Relaxed point defects in Lu6Ge4O17 (P2/c)

Each is one defect in a periodic cell, named by the atoms that it adds and removes. Nearby atoms may have rearranged, and its site needn't be the most stable one. Unless it was free, the lattice is the bulk crystal's, which may come from another functional.

Lu in place of one O atom (Ge16Lu25O67, charge -1), loosely relaxed in r2SCAN:
108
Lattice="7.0098 0 9.7957 3.8803 6.8668 -9.787 -3.8803 6.8668 9.787" pbc="T T T"
Lu 3.384 7.948 -5.559
O 2.646 5.864 -5.468
O 4.673 7.552 -3.813
O 5.002 4.9 -3.14
Ge 4.102 6.353 -2.654
O 2.363 6.081 -2.615
O 1.043 3.346 -2.426
O 1.012 10.165 -2.428
O 3.383 9.059 -1.336
O 4.794 6.729 -1.088
Ge 1.676 2.446 -1.013
O 8.422 7.583 -1.002
Ge 1.679 9.274 -1.022
Lu 1.106 5.67 -0.879
Lu 1.071 12.5 -0.728
O 0.867 0.966 -0.562
O 0.777 7.846 -0.608
Lu 5.986 5.1 -0.211
O 1.446 3.721 0.183
O 1.349 10.524 0.166
Lu 4.797 8.578 0.331
O 2.324 5.99 1.019
O 4.566 10.928 1.042
O 4.789 3.916 1.119
O 5.536 6.764 1.302
O 7.483 4.692 1.397
O 3.001 8.696 1.611
O 3.176 1.833 1.678
Lu 2.761 4.007 1.944
Lu 2.585 10.82 1.918
Ge 2.114 7.272 2.201
Ge 6.851 7.307 2.45
O 0.427 7.774 2.391
O 0.705 0.808 2.467
O 9.398 8.601 2.499
Lu 5.581 11.386 2.888
Lu 5.983 4.258 3.013
O 5.979 9.098 3.072
O 1.34 4.648 3.559
O 1.326 11.649 3.583
O 4.02 3.916 3.813
O 2.887 6.983 3.761
O 3.834 10.688 3.787
Ge -0.448 4.373 3.91
O 6.258 6.292 3.904
Ge -0.356 11.269 3.924
Lu -0.783 7.963 4.196
Lu 4.231 8.547 4.587
Lu 4.207 1.717 4.654
O 7.4 3.963 4.748
O -1.026 5.913 4.768
O 7.309 10.845 4.817
Lu 2.795 5.113 5.148
O -0.393 9.949 5.079
O -0.255 3.034 5.183
O 8.245 8.166 5.17
Lu 2.809 11.968 5.201
Lu 7.759 6.008 5.464
Ge 7.321 2.639 5.899
Ge 7.3 9.45 5.918
O 2.965 2.864 6.021
O 4.062 6.719 6.026
O 0.558 7.634 6.006
O 2.954 9.726 6.012
O 4.109 13.564 6.045
O 5.646 2.227 6.241
O 5.63 9.058 6.243
O 1.227 4.935 6.77
Lu 0.946 9.599 6.843
Lu 0.989 2.748 6.875
O 6.563 5.931 7.242
Ge 0.215 6.345 7.164
O -1.488 5.942 7.411
O 6.547 12.744 7.414
Ge 4.861 6.315 7.556
Ge 4.839 13.176 7.606
Lu 4.202 2.745 7.897
Lu 4.159 9.609 7.878
O 3.936 4.913 8.12
O 3.892 11.784 8.151
O -0.489 9.126 8.473
O 0.973 6.766 8.719
O 4.569 7.619 8.71
O 2.177 9.758 8.715
O 2.208 2.863 8.796
O 5.759 2.997 9.372
Lu 2.176 5.055 9.521
O 5.412 9.884 9.693
O 6.211 5.814 9.946
Lu 0.986 8.581 10.064
O 6.228 12.598 10.337
Lu 6.049 1.039 10.43
Lu 5.947 7.9 10.468
Ge 5.785 4.245 10.699
O -1.446 5.947 10.776
Ge 5.289 11.205 10.837
O 2.137 6.925 11.036
O 3.398 4.45 11.227
Ge -1.529 7.218 11.983
O 4.698 7.759 12.27
O 6.009 10.436 12.282
Ge 2.978 7.475 12.502
Lu 4.239 3.187 12.702
O 2.062 8.906 13.001
O -0.619 6.79 13.447
O 2.627 6.255 13.73
O 4.332 8.076 15.189
Lu 4.006 5.931 15.478

Lu in place of one O atom (Ge16Lu25O67, charge -3), loosely relaxed in r2SCAN:
108
Lattice="7.0098 0 9.7957 3.8803 6.8668 -9.787 -3.8803 6.8668 9.787" pbc="T T T"
Lu 3.333 7.981 -5.554
O 2.725 5.814 -5.43
O 4.621 7.58 -3.815
O 7.912 6.768 -3.748
O 5.003 4.916 -3.161
Ge 4.07 6.352 -2.68
O 2.336 6.053 -2.605
O 1.109 3.241 -2.494
O 0.931 10.939 -2.336
O 3.297 9.14 -1.399
Ge 1.503 9.401 -1.351
O 4.727 6.694 -1.09
Ge 1.729 2.455 -1.02
O 8.338 7.678 -0.99
Lu 1.083 5.789 -0.799
Lu 1.044 12.52 -0.758
O 0.809 7.936 -0.488
O 0.898 1.038 -0.448
Lu 6.024 5.092 -0.258
O 1.582 3.809 0.101
O 1.418 10.503 0.121
Lu 4.689 8.626 0.221
O 4.839 3.916 1.122
O 2.362 6.041 1.079
O 5.71 6.881 1.141
O 4.647 10.88 1.06
O 7.487 4.734 1.382
O 3.136 1.849 1.678
O 3.113 8.711 1.766
Lu 2.631 10.841 1.849
Lu 2.783 4.039 1.937
O 8.289 7.775 2.124
Ge 2.205 0.412 2.169
Ge 2.129 7.324 2.254
O 0.516 0.821 2.393
O 0.447 7.819 2.463
Ge 6.639 7.32 2.556
Lu 5.778 11.173 2.931
Lu 6.058 4.088 2.998
Lu 8.263 9.824 2.98
O 5.925 8.897 3.08
O 1.363 4.527 3.585
O 1.353 11.533 3.553
O 4.075 3.93 3.802
Ge -0.454 4.235 3.85
O 6.346 6.139 3.829
O 2.894 6.958 3.805
O 3.918 10.761 3.799
Ge -0.335 11.201 3.912
Lu -0.796 7.841 4.261
Lu 4.141 1.737 4.656
Lu 4.185 8.601 4.658
O 7.439 3.884 4.751
O -0.959 5.796 4.809
O 8.19 8.055 4.847
O 7.421 10.627 4.845
O -0.396 9.883 5.069
Lu 2.8 5.109 5.154
Lu 2.813 12.009 5.153
O -0.388 3.049 5.312
Lu 7.84 5.941 5.48
Ge 7.329 2.522 5.879
O 2.945 2.917 6.006
O 4.114 6.729 6.008
O 0.674 7.642 5.994
O 2.955 9.773 6.022
O 5.617 2.265 6.218
O 5.654 9.113 6.218
Ge 7.484 9.286 6.152
O 1.228 4.958 6.77
Lu 0.958 9.613 6.84
Lu 0.952 2.78 6.881
Ge 0.275 6.398 7.191
O 6.593 5.943 7.26
O -1.437 6.259 7.476
Ge 4.892 6.35 7.556
Ge 4.822 13.309 7.595
Lu 4.207 2.809 7.888
Lu 4.238 9.662 7.859
O 3.918 4.974 8.097
O 3.94 11.848 8.121
O -0.424 9.114 8.488
O 1.092 6.788 8.729
O 4.634 7.66 8.707
O 2.223 9.769 8.722
O 2.189 2.884 8.777
O 5.76 3.131 9.312
Lu 2.234 5.054 9.573
O 5.412 9.928 9.698
O 6.22 5.802 10.099
Lu 1.022 8.565 10.087
O 6.209 12.684 10.3
Lu 6.02 1.203 10.453
Lu 5.985 7.942 10.508
Ge 5.721 4.199 10.836
O -1.44 5.989 10.794
Ge 5.307 11.281 10.812
O 2.208 6.889 11.046
O 3.511 4.335 11.194
O 4.711 7.74 12.305
O 5.97 10.459 12.254
Ge 3.014 7.355 12.564
O 2.04 8.78 13.015
O -0.894 6.933 13.517
O 2.675 6.09 13.744
O 4.279 7.945 15.127
Lu 4.079 5.678 15.586
O 2.66 6.259 17.17

Lu in place of one O atom (Ge16Lu25O67, charge +2, atomic moments summing to 0.7 μB), loosely relaxed in r2SCAN:
108
Lattice="7.0098 0 9.7957 3.8803 6.8668 -9.787 -3.8803 6.8668 9.787" pbc="T T T"
Lu 3.411 7.751 -5.587
O 2.652 5.775 -5.443
O 4.447 7.665 -3.748
O 4.987 4.977 -3.132
Ge 4.049 6.382 -2.576
O 2.323 6.045 -2.527
O 1.02 3.326 -2.381
O 1.001 10.142 -2.4
O 3.358 9.072 -1.381
O 8.434 7.597 -1.093
Ge 1.696 2.439 -0.978
O 4.776 6.728 -1.021
Ge 1.667 9.277 -0.972
Lu 1.042 5.65 -0.773
Lu 1.083 12.535 -0.721
O 0.805 0.991 -0.568
O 0.765 7.852 -0.535
Lu 6.085 5.122 -0.253
O 1.49 3.716 0.217
Lu 4.801 8.643 0.239
O 1.444 10.572 0.188
O 2.377 6.045 1.022
O 4.896 3.971 1.117
O 6.066 7.059 1.085
O 4.767 10.892 1.102
O 7.544 4.74 1.388
O 3.173 1.871 1.694
O 3.09 8.742 1.656
Lu 2.896 4.068 1.896
Lu 2.71 10.903 1.919
Ge 2.165 0.503 2.183
Ge 2.15 7.326 2.205
O 0.472 1.02 2.306
O 0.452 7.767 2.433
O 8.564 7.852 2.432
Ge 6.811 7.402 2.614
Lu 6.11 4.13 3.002
Lu 5.79 11.261 2.971
O 6.139 8.989 3.179
Lu 8.387 9.823 3.277
O 1.503 4.633 3.533
Ge -0.257 4.653 3.549
O 1.352 11.58 3.564
O 2.773 0.164 3.815
O 4.124 3.951 3.809
O 6.458 6.212 3.837
O 2.94 6.992 3.752
O 3.95 10.786 3.812
Ge -0.327 11.203 3.9
Lu -0.805 8.002 4.208
O -0.633 3.053 4.459
Lu 4.146 1.743 4.609
O -1.075 5.864 4.608
Lu 4.12 8.604 4.662
O 7.414 3.915 4.798
O 7.269 10.79 4.851
O -0.422 9.952 5.11
Lu 2.899 5.132 5.154
O 8.226 8.154 5.167
Lu 2.801 12.004 5.21
Lu 7.819 5.911 5.578
Ge 7.305 2.596 5.954
O 2.89 2.874 5.968
O 4.101 6.77 6.019
O 0.505 7.668 6.011
Ge 7.252 9.398 5.998
O 2.904 9.756 6.017
O 4.153 13.572 5.957
O 5.603 2.248 6.225
O 5.586 9.021 6.28
O 1.106 4.955 6.505
Lu 0.92 2.855 6.814
Lu 0.901 9.643 6.864
Ge 0.218 6.354 7.145
O 6.555 5.934 7.319
O -1.479 5.92 7.381
O 6.567 12.727 7.403
Ge 4.865 13.181 7.527
Ge 4.855 6.344 7.564
Lu 4.164 2.758 7.838
Lu 4.144 9.605 7.912
O 3.889 4.933 8.042
O 3.899 11.792 8.062
O -0.476 9.045 8.512
O 2.121 2.948 8.657
O 1.028 6.667 8.698
O 2.169 9.757 8.731
O 4.558 7.597 8.766
O 5.563 3.055 9.479
Lu 2.281 5.101 9.575
O 5.444 9.893 9.676
Lu 1.016 8.539 10.087
O 6.164 5.736 10.189
O 6.248 12.629 10.328
Lu 5.957 1.07 10.37
Lu 5.935 7.905 10.514
O -1.476 6.045 10.844
Ge 5.34 11.215 10.822
Ge 5.616 4.193 10.873
O 2.237 6.839 11.012
O 3.767 4.309 11.398
O 4.697 7.796 12.304
O 6.011 10.394 12.266
Ge 3 7.426 12.508
O 2.004 8.825 12.911
O 2.644 6.207 13.727
O 4.31 8.04 15.214
Lu 4.014 5.908 15.488

Lu in place of one O atom (Ge16Lu25O67, charge +4, atomic moments summing to 0.8 μB), loosely relaxed in r2SCAN:
108
Lattice="7.0098 0 9.7957 3.8803 6.8668 -9.787 -3.8803 6.8668 9.787" pbc="T T T"
Lu 2.976 7.861 -5.71
O 2.679 5.713 -5.459
O 4.297 7.475 -3.9
O 5.044 4.866 -3.304
Ge 3.998 6.166 -2.771
O 1.473 9.852 -2.66
O 2.295 5.848 -2.563
O 4.515 9.351 -1.167
Ge 1.663 2.61 -1.057
O 4.597 6.403 -1.121
O 8.466 7.636 -1.072
Ge 0.727 9.74 -1.005
Lu 1.15 5.92 -0.736
O 0.75 1.201 -0.523
O 0.779 8.077 -0.379
Lu 6.096 5.011 -0.274
O 1.934 10.752 -0.061
O 1.628 3.946 0.092
Lu 4.314 7.898 0.379
O 4.833 3.926 1.128
O 2.621 6.332 1.063
O 6.033 6.885 1.08
O 7.521 4.539 1.366
O 3.027 1.986 1.743
Lu 2.833 4.162 1.949
O 3.021 8.881 1.916
Lu 2.87 11.038 2.068
Ge 2.121 0.542 2.24
O -0.806 10.413 2.349
O 0.405 0.901 2.362
O -0.866 3.575 2.411
Ge 2.091 7.427 2.39
O 8.464 7.807 2.408
O 0.378 7.71 2.487
Ge 6.778 7.356 2.633
Lu 6.157 10.965 2.898
Lu 6.072 4.088 3.016
O 5.828 8.781 3.091
O 1.433 4.718 3.599
O 1.443 11.507 3.592
O 2.876 0.12 3.782
O 6.456 6.088 3.814
O 4.18 10.866 3.779
O 4.051 3.964 3.863
Ge -0.259 4.354 3.889
O 2.916 6.983 3.871
Ge -0.262 11.183 3.873
Lu -0.871 7.927 4.233
O -1.123 5.74 4.528
Lu 4.218 8.604 4.643
Lu 4.108 1.716 4.666
O 7.503 3.746 4.67
O 7.421 10.619 4.692
O -0.405 2.954 4.928
O -0.418 9.879 5.035
Lu 2.89 5.141 5.23
O 8.106 7.824 5.204
Lu 2.943 11.985 5.181
Lu 7.822 5.694 5.578
Ge 7.384 9.278 5.829
Ge 7.339 2.47 5.86
O 0.637 7.588 5.876
O 4.144 6.777 6.041
O 2.986 9.758 5.991
O 4.159 13.603 6.025
O 5.638 2.227 6.237
O 2.957 2.853 6.152
O 5.707 9.052 6.349
Lu 0.93 2.559 6.529
O 1.046 4.815 6.734
Lu 0.948 9.611 6.76
Ge 0.22 6.385 7.032
O 7.943 3.338 7.297
O 6.616 5.97 7.41
O 6.59 12.714 7.396
O -1.418 5.815 7.457
Ge 4.919 6.335 7.549
Ge 4.888 13.181 7.575
Lu 4.395 2.761 7.816
Lu 4.144 9.575 7.871
O 3.916 4.907 8.018
O 3.945 11.764 8.089
O -0.549 9.047 8.351
O 0.916 6.624 8.682
O 2.133 9.747 8.665
Lu -0.023 4.429 8.946
O 4.398 7.454 8.858
Lu -2.872 5.962 9.108
O 5.507 3.098 9.636
O 5.507 9.873 9.646
Lu 2.718 5.844 9.661
Lu 0.817 8.725 10.054
O 6.315 5.826 10.284
O 6.185 12.659 10.278
Lu 5.888 1.136 10.519
Lu 5.891 7.925 10.636
O 1.063 4.498 10.747
Ge 5.463 4.395 10.806
O -1.452 6.141 10.825
Ge 5.339 11.221 10.817
O 2.301 7.425 10.972
O 3.792 4.792 11.184
O 4.659 7.871 12.39
Ge 2.959 7.492 12.617
O 2.003 8.814 13.247
O 2.687 6.079 13.617
O 4.316 7.854 15.286
Lu 3.963 5.674 15.411

Lu in place of one O atom (Ge16Lu25O67, charge -2, atomic moments summing to 0.7 μB), loosely relaxed in r2SCAN:
108
Lattice="7.0098 0 9.7957 3.8803 6.8668 -9.787 -3.8803 6.8668 9.787" pbc="T T T"
Lu 3.356 7.917 -5.54
O 2.718 5.798 -5.421
O 7.919 6.755 -3.788
O 4.578 7.579 -3.778
O 4.996 4.924 -3.141
O 2.315 6.039 -2.585
Ge 4.047 6.343 -2.64
O 1.105 3.227 -2.484
O 0.955 10.919 -2.349
O 3.291 9.126 -1.411
Ge 1.498 9.378 -1.335
O 4.706 6.682 -1.055
Ge 1.728 2.446 -1.01
O 8.305 7.647 -1.028
Lu 1.061 5.771 -0.78
Lu 1.06 12.505 -0.764
O 0.792 7.919 -0.474
O 0.897 1.021 -0.45
Lu 6.039 5.097 -0.257
O 1.555 3.793 0.12
O 1.437 10.497 0.12
Lu 4.691 8.625 0.215
O 4.851 3.931 1.122
O 2.365 6.056 1.071
O 5.777 6.917 1.117
O 4.69 10.897 1.082
O 7.499 4.735 1.38
O 3.145 1.864 1.682
O 3.127 8.722 1.779
Lu 2.802 4.059 1.925
Lu 2.651 10.857 1.853
O 8.336 7.789 2.128
Ge 2.156 0.464 2.155
O 0.47 0.956 2.349
Ge 2.133 7.334 2.257
O 0.446 7.814 2.47
Ge 6.671 7.343 2.551
Lu 6.068 4.096 3
Lu 5.805 11.184 2.952
O 5.967 8.919 3.09
Lu 8.321 9.78 3.067
O 1.344 11.53 3.545
O 1.394 4.584 3.572
O 2.861 0.115 3.752
O 4.083 3.943 3.801
O 6.379 6.153 3.809
O 2.907 6.971 3.806
O 3.935 10.793 3.798
Ge -0.403 4.351 3.87
Ge -0.338 11.189 3.911
Lu -0.794 7.88 4.27
Lu 4.115 1.746 4.622
Lu 4.183 8.616 4.659
O 7.424 3.89 4.767
O -0.961 5.835 4.829
O 8.216 8.065 4.851
O 7.423 10.635 4.855
O -0.403 9.896 5.088
O -0.345 3.03 5.194
Lu 2.821 5.126 5.155
Lu 2.789 12.011 5.155
Lu 7.825 5.94 5.495
Ge 7.311 2.523 5.891
O 2.911 2.907 5.979
O 4.127 6.739 6.005
O 0.668 7.657 6.007
O 2.944 9.777 6.017
O 5.595 2.253 6.194
O 5.649 9.129 6.215
Ge 7.478 9.284 6.178
O 1.211 4.969 6.736
Lu 0.923 2.808 6.863
Lu 0.955 9.619 6.859
Ge 0.28 6.41 7.201
O 6.588 5.931 7.28
O -1.435 6.267 7.477
Ge 4.887 6.34 7.554
Ge 4.812 13.283 7.556
Lu 4.161 2.784 7.838
Lu 4.231 9.639 7.859
O 3.914 4.956 8.08
O 3.939 11.827 8.101
O -0.423 9.109 8.512
O 1.101 6.765 8.746
O 4.629 7.637 8.719
O 2.225 9.761 8.73
O 2.167 2.898 8.759
O 5.751 3.077 9.226
Lu 2.269 5.06 9.591
O 5.419 9.909 9.696
Lu 1.036 8.557 10.099
O 6.187 5.745 10.156
O 6.217 12.663 10.292
Lu 5.979 1.149 10.361
Lu 5.974 7.917 10.519
Ge 5.702 4.1 10.751
O -1.482 6.007 10.821
Ge 5.311 11.261 10.809
O 2.229 6.859 11.06
O 3.619 4.297 11.239
O 4.717 7.734 12.32
O 5.965 10.446 12.259
Ge 3.021 7.359 12.576
O 2.026 8.782 12.981
O 2.677 6.101 13.76
O 4.267 7.955 15.122
Lu 4.069 5.701 15.595
O 2.658 6.247 17.182

Lu in place of one Ge atom (Ge15Lu25O68, charge -1), loosely relaxed in r2SCAN:
108
Lattice="7.0098 0 9.7957 3.8803 6.8668 -9.787 -3.8803 6.8668 9.787" pbc="T T T"
Lu 3.016 7.991 -5.597
O 2.704 5.812 -5.399
O 7.971 6.753 -3.764
O 4.375 7.611 -3.849
O 4.997 4.95 -3.211
Ge 4.063 6.362 -2.641
O 0.984 3.255 -2.415
O 2.361 5.915 -2.449
O 3.585 9.057 -1.423
O 4.848 6.685 -1.095
Lu 1.591 9.339 -1.1
Ge 1.677 2.475 -0.966
O 8.462 7.651 -1.035
Lu 1.007 5.671 -0.718
Lu 1.078 12.667 -0.702
O 0.761 1.082 -0.456
O 0.603 7.693 -0.424
Lu 6.099 5.112 -0.243
O 1.521 3.751 0.221
Lu 4.848 8.622 0.223
O 1.374 10.822 0.282
O 2.393 6.069 1.044
O 4.888 3.946 1.12
O 6.088 6.974 1.111
O 4.802 10.843 1.063
O 7.552 4.615 1.356
O 3.008 8.793 1.551
O 3.121 1.94 1.752
Lu 2.884 4.116 1.925
Lu 2.781 10.993 1.87
Ge 2.104 7.391 2.168
Ge 2.138 0.546 2.252
O 0.433 0.97 2.444
O 0.414 7.822 2.448
O -0.97 3.547 2.481
O 8.497 7.859 2.507
Ge 6.803 7.385 2.668
Lu 6.019 10.981 2.946
Lu 6.146 4.081 3.003
O 5.801 8.77 3.167
O 1.399 11.552 3.542
O 1.441 4.637 3.554
O 2.886 7.023 3.723
O 2.875 0.146 3.808
O 4.138 3.997 3.804
O 6.565 6.097 3.85
O 4.038 10.816 3.788
Ge -0.257 4.366 3.898
Ge -0.29 11.249 3.898
Lu -0.865 7.963 4.197
O -1.14 5.784 4.417
O 7.492 10.613 4.489
Lu 4.151 1.74 4.644
Lu 4.089 8.629 4.62
O 7.459 3.768 4.775
O -0.383 3.065 5.066
Lu 2.897 5.15 5.145
O -0.423 9.938 5.061
Lu 2.85 12.01 5.154
O 8.168 7.945 5.461
Lu 7.872 5.753 5.637
Ge 7.267 9.427 5.765
Ge 7.319 2.444 5.93
O 2.984 2.944 5.989
O 4.125 6.77 5.988
O 0.488 7.645 5.961
O 2.894 9.784 6.006
O 5.579 9.14 6.181
O 5.617 2.185 6.253
O 1.178 4.969 6.597
Lu 0.977 2.769 6.788
Lu 0.902 9.646 6.829
O 7.924 10.464 7.043
Ge 0.217 6.364 7.14
O 6.536 5.825 7.341
O -1.472 5.927 7.359
O 6.575 12.863 7.374
Ge 4.869 6.363 7.541
Ge 4.874 13.25 7.565
Lu 4.217 2.799 7.88
Lu 4.174 9.651 7.864
O 3.918 4.973 8.085
O 3.941 11.826 8.096
O -0.504 9.075 8.479
O 2.254 2.928 8.713
O 0.994 6.764 8.678
O 4.58 7.642 8.711
O 2.174 9.767 8.703
Lu 2.19 5.114 9.515
O 5.514 9.919 9.626
O 5.494 3.062 9.659
Lu 0.962 8.596 10.084
O 6.192 12.694 10.304
O 6.164 5.747 10.353
Lu 5.907 1.11 10.544
Lu 5.878 7.923 10.535
O -1.4 6.181 10.836
Ge 5.377 11.226 10.794
Ge 5.303 4.329 10.856
O 2.196 6.972 10.942
O 3.601 4.604 11.148
O 4.621 7.802 12.332
O 6.021 10.449 12.263
Ge 2.93 7.35 12.51
O 1.992 8.775 13.011
O 2.617 6.078 13.686
O 4.308 7.868 15.247
Lu 4.016 5.616 15.457

Ge in place of one O atom (Ge17Lu24O67, charge +2), loosely relaxed in r2SCAN:
108
Lattice="7.0098 0 9.7957 3.8803 6.8668 -9.787 -3.8803 6.8668 9.787" pbc="T T T"
Lu 3.015 8.039 -5.615
O 2.696 5.865 -5.38
O 4.267 7.69 -3.745
O 5.062 5.002 -3.077
Ge 4.024 6.365 -2.616
O 2.338 5.895 -2.452
O 1.046 10.052 -2.385
Ge 1.991 9.043 -1.163
O 8.509 7.624 -1.054
Ge 1.657 2.439 -1.017
O 4.703 6.776 -1.024
Lu 0.957 12.571 -0.764
Lu 1.044 5.679 -0.704
Ge 3.647 11.084 -0.707
O 0.779 0.996 -0.535
O 0.813 7.893 -0.484
Lu 6.037 5.075 -0.307
O 1.895 10.621 -0.02
O 1.46 3.715 0.177
Lu 4.926 8.425 0.401
O 4.615 10.98 0.902
O 4.816 3.939 1.077
O 2.391 6.047 1.065
O 6.192 6.885 1.094
O 7.483 4.541 1.325
O 3.085 1.829 1.666
O 3.107 8.739 1.668
Lu 2.807 4.024 1.897
Lu 2.673 10.865 2.109
Ge 2.114 0.455 2.235
Ge 2.126 7.343 2.222
O 0.434 0.965 2.428
O 0.463 7.898 2.425
O -0.917 10.49 2.442
O 8.531 7.866 2.486
Ge 6.856 7.381 2.665
Lu 6.072 4.115 2.983
O 5.789 8.795 2.953
Lu 6.12 10.99 3.044
O 1.422 4.681 3.517
O 1.378 11.509 3.689
O 2.866 0.098 3.796
O 4.069 3.928 3.769
O 2.9 7.008 3.776
O 4.093 10.831 3.769
Ge -0.262 4.422 3.911
O 6.502 6.139 3.85
Ge -0.345 11.281 3.938
Lu -0.865 8.038 4.158
O -1.156 5.851 4.389
Lu 4.132 1.73 4.617
Lu 4.15 8.596 4.64
O 7.402 3.829 4.744
O 7.366 10.678 4.779
O -0.418 3.115 5.076
Lu 2.908 5.159 5.104
O -0.507 9.989 5.108
Lu 2.895 11.997 5.227
O 8.132 7.953 5.358
Lu 7.845 5.782 5.629
Ge 7.265 2.517 5.905
O 0.463 7.691 5.928
O 2.917 2.909 5.994
O 4.148 6.751 5.993
Ge 7.296 9.368 5.967
O 2.916 9.775 5.978
O 4.137 13.624 6.006
O 5.564 2.24 6.248
O 5.588 9.08 6.251
O 1.159 5.017 6.459
Lu 0.985 2.816 6.753
Lu 0.895 9.667 6.805
Ge 0.2 6.386 7.064
O -1.505 5.942 7.333
O 6.552 12.7 7.337
O 7.954 3.266 7.369
O 6.576 5.895 7.387
Ge 4.892 6.358 7.541
Ge 4.873 13.21 7.556
Lu 4.159 2.745 7.892
Lu 4.171 9.625 7.887
O 3.929 4.943 8.061
O 3.907 11.811 8.064
O -0.516 9.084 8.437
O 0.946 6.734 8.65
O 2.076 2.801 8.718
O 2.16 9.762 8.67
O 4.555 7.593 8.756
Lu 2.392 5.34 9.533
O 5.538 9.943 9.618
O 5.449 3.06 9.667
Lu 0.941 8.636 10.048
O 6.193 5.787 10.34
O 6.189 12.649 10.307
Lu 5.944 1.106 10.525
Lu 5.968 7.985 10.495
Ge 5.307 11.217 10.805
Ge 5.338 4.349 10.851
O -1.592 5.964 10.889
O 2.254 7.052 10.888
O 3.609 4.587 11.167
O 6.009 3.586 12.306
O 4.663 7.893 12.251
Ge 2.978 7.441 12.463
O 1.978 8.799 12.988
O 2.689 6.126 13.601
O 4.263 7.957 15.172
Lu 3.995 5.797 15.391

Ge in place of one O atom (Ge17Lu24O67, charge +4), loosely relaxed in r2SCAN:
108
Lattice="7.0098 0 9.7957 3.8803 6.8668 -9.787 -3.8803 6.8668 9.787" pbc="T T T"
Lu 2.997 7.973 -5.581
O 2.701 5.844 -5.482
O 4.331 7.645 -3.81
O 5.057 4.982 -3.17
Ge 4.084 6.355 -2.626
O 2.396 5.861 -2.472
O 3.355 9.092 -1.348
O 4.829 6.762 -1.077
O 8.338 7.561 -1.131
Ge 1.65 9.323 -1
Ge 1.609 2.398 -0.898
Lu 1.12 5.734 -0.744
Lu 1.081 12.553 -0.726
O 0.817 7.865 -0.488
O 0.691 0.995 -0.449
Lu 6.183 5.195 -0.29
O 1.518 10.618 0.184
Lu 4.81 8.619 0.286
O 1.35 3.643 0.45
Lu 9.592 7.792 0.62
O 2.413 6.056 1.036
O 5.033 3.965 1.074
O 6.183 7.073 1.077
O 4.793 10.8 1.147
O 7.611 4.711 1.35
O 3.168 1.977 1.675
O 3.103 8.741 1.76
Ge 0.126 3.394 1.928
Lu 3.146 4.168 1.877
Lu 2.79 10.945 1.944
Ge 2.145 0.63 2.197
Ge 2.109 7.348 2.212
O 0.479 1.473 2.322
O 0.428 7.795 2.452
O 8.543 7.936 2.501
O -0.982 10.364 2.522
Ge 6.844 7.413 2.684
Lu 6.289 4.059 2.996
Lu 6.078 10.937 3.036
O 5.843 8.763 3.237
O 1.279 4.367 3.324
O 1.408 11.528 3.567
O 4.208 3.975 3.744
O 2.699 0.26 3.819
O 6.592 6.094 3.823
O 2.863 6.856 3.75
O 4.068 10.8 3.815
Ge -0.282 11.262 3.916
Lu -0.955 8.139 4.136
O -1.221 5.896 4.325
Ge -0.051 4.66 4.525
Lu 4.147 1.743 4.6
Lu 4.076 8.59 4.608
O 7.455 3.795 4.843
O 7.334 10.672 4.818
O -0.53 3.076 5.047
Lu 3.015 5.09 5.054
O -0.484 10.027 5.135
Lu 2.862 11.983 5.163
O 8.195 7.95 5.424
Lu 7.886 5.782 5.622
O 0.386 7.725 5.903
Ge 7.231 9.328 5.935
O 4.168 13.613 5.899
Ge 7.28 2.519 6.034
O 2.902 2.993 5.984
O 2.88 9.74 5.985
O 0.923 5.028 6.065
O 4.039 6.582 6.131
O 5.549 8.903 6.239
O 5.561 2.245 6.27
Lu 0.863 2.714 6.808
Lu 0.893 9.687 6.833
Ge 0.117 6.434 7.033
O -1.505 5.82 7.279
O 6.598 5.891 7.387
O 7.884 10.109 7.403
O 6.581 12.795 7.398
O 7.9 3.299 7.545
Ge 4.874 13.19 7.454
Ge 4.938 6.394 7.618
Lu 4.108 2.691 7.842
Lu 4.172 9.624 7.861
O 3.929 11.793 7.981
O 4.155 4.946 8.499
O 1.002 6.653 8.523
O 2.098 3.009 8.637
O -0.562 9.128 8.551
O 2.178 9.768 8.67
O 4.608 7.635 8.793
O 5.5 2.969 9.617
Lu 2.05 5.106 9.635
O 5.523 9.92 9.632
Lu 1.016 8.621 10.04
Ge 5.012 4.573 10.143
O 6.268 5.76 10.295
O 6.313 12.607 10.415
Lu 5.965 7.983 10.541
Ge 5.405 11.17 10.845
O -1.545 6.143 10.887
O 2.155 6.953 10.885
O 3.616 4.576 11.165
O 4.596 7.867 12.23
Ge 2.922 7.362 12.43
O 1.97 8.767 12.951
O 2.645 6.1 13.616
O 4.279 7.969 15.291
Lu 3.918 5.787 15.395
